Relaxed surfaces of Zr3C4TaTc4 (Pma2)

Miller indices refer to the conventional cell with roughly a = 4.5 Å, b = 4.6 Å, c = 15.0 Å. A slab's termination, or an adsorbate's site, needn't be the most stable one. Unless it was free, the lattice is the bulk crystal's, which may come from another functional.

A (001) slab (8 C, 2 Ta, 8 Tc and 6 Zr atoms), relaxed in PBEsol with the first 8 atoms held:
24
Lattice="4.5254 0 0 0 4.5744 0 0 0 27.6853" pbc="T T F"
Tc 1.131 1.328 12.393
Tc 3.394 3.247 12.393
Tc 3.394 1.009 13.646
Tc 1.131 3.565 13.646
Zr 1.131 1.152 15.638
Zr 3.394 3.422 15.638
C 3.394 1.134 15.713
C 1.131 3.441 15.713
C 1.131 1.151 7.487
C 3.394 3.423 7.487
Zr 3.394 1.123 7.639
Zr 1.131 3.451 7.639
Tc 1.131 1.337 9.565
Tc 3.394 3.237 9.565
Tc 3.394 0.929 10.757
Tc 1.131 3.646 10.757
C 1.131 1.143 17.912
Ta 3.394 1.145 17.87
Ta 1.131 3.43 17.87
C 3.394 3.431 17.912
Zr 1.131 1.142 20.096
C 3.394 1.144 20.128
C 1.131 3.43 20.128
Zr 3.394 3.432 20.096

A (001) slab (8 C, 2 Ta, 8 Tc and 6 Zr atoms), relaxed in PBEsol with the first 8 atoms held:
24
Lattice="4.5254 0 0 0 4.5744 0 0 0 27.7747" pbc="T T F"
Tc 1.131 1.327 11.901
Tc 3.394 3.248 11.901
Tc 3.394 0.93 13.125
Tc 1.131 3.644 13.125
Tc 1.131 1.328 14.761
Tc 3.394 3.247 14.761
Tc 3.394 1.009 16.013
Tc 1.131 3.565 16.013
C 3.394 1.14 7.534
C 1.131 3.434 7.534
Zr 1.131 1.145 7.61
Zr 3.394 3.43 7.61
Zr 3.394 1.129 9.892
C 1.131 1.158 9.852
Zr 1.131 3.446 9.892
C 3.394 3.417 9.852
Zr 1.131 1.155 17.944
Zr 3.394 3.42 17.944
C 3.394 1.134 18.104
C 1.131 3.44 18.104
Ta 3.394 1.137 20.129
Ta 1.131 3.437 20.129
C 1.131 1.14 20.296
C 3.394 3.435 20.296
